Computed properties of Sr2BrCl2I (P-6m2)

This crystal was modelled from Sr2Br3I (P-6m2; itself a randomly generated crystal) by replacing 66.7% of the Br by Cl in an ordered pattern.

Method
r2SCAN: meta-GGA DFT (VASP), gave the structure
HSE06@PBE: hybrid DFT (GPAW), at the r2SCAN geometry
LDA: plane-wave DFT (VASP), relaxed for itself

Computing times, on virtual CPUs of a shared server
Method | k-points | One run
r2SCAN (VASP) | 6×6×2 | not given
r2SCAN (GPAW) | 6×6×2 | 3.1 min on 2 CPUs
LDA (VASP) | 6×6×2 | not given
GLLB-SC (GPAW) | 6×6×2 | 3 min on 2 CPUs
HSE06@PBE (GPAW) | 4×4×1 | 39 s on 2 CPUs
One run is the wall time to compute the 6-atom cell from scratch, at fixed geometry with those k-points, plus any analysis of its bands, orbitals and charges, which differs between methods.

A machine-learned potential finds that this structure, once disturbed, distorts and gains at least 92 meV per atom. Spin-orbit coupling is left out of the properties listed below, though the crystal holds I. The formation energy's elemental references include the Br2 molecule and the I2 molecule.

Structure
The crystal is hexagonal (P-6m2). Its primitive cell in POSCAR format:
Sr2BrCl2I
1.0
2.5104 0 4.3481
-5.0208 0 0
0 -12.1794 0
Cl Br Sr I
2 1 2 1
Direct
0.3333 0.6667 0.2387
0.3333 0.6667 0.7613
0.6667 0.3333 0
0.6667 0.3333 0.7595
0.6667 0.3333 0.2405
0.6667 0.3333 0.5

Stability
At 0 K, LDA finds a vibration that is very soft or unstable.

Properties
Property | r2SCAN | HSE06@PBE | LDA
Band gap (eV) | 3.50 | 3.93 | 2.81
Formation energy (eV/atom) | −2.353 | n/a | −2.217
Volume per atom (Å³) | 44.31 | n/a | 40.99
Harmonic-mean electron mass (m_e) | 0.466 | n/a | 0.421
Harmonic-mean hole mass (m_e) | 2.20 | n/a | 1.78

In r2SCAN the gap is direct; the valence edge is mainly I p; the conduction edge is mainly Sr s and Cl s. GLLB-SC in the program GPAW disagrees on the band gap, giving 6.75 eV.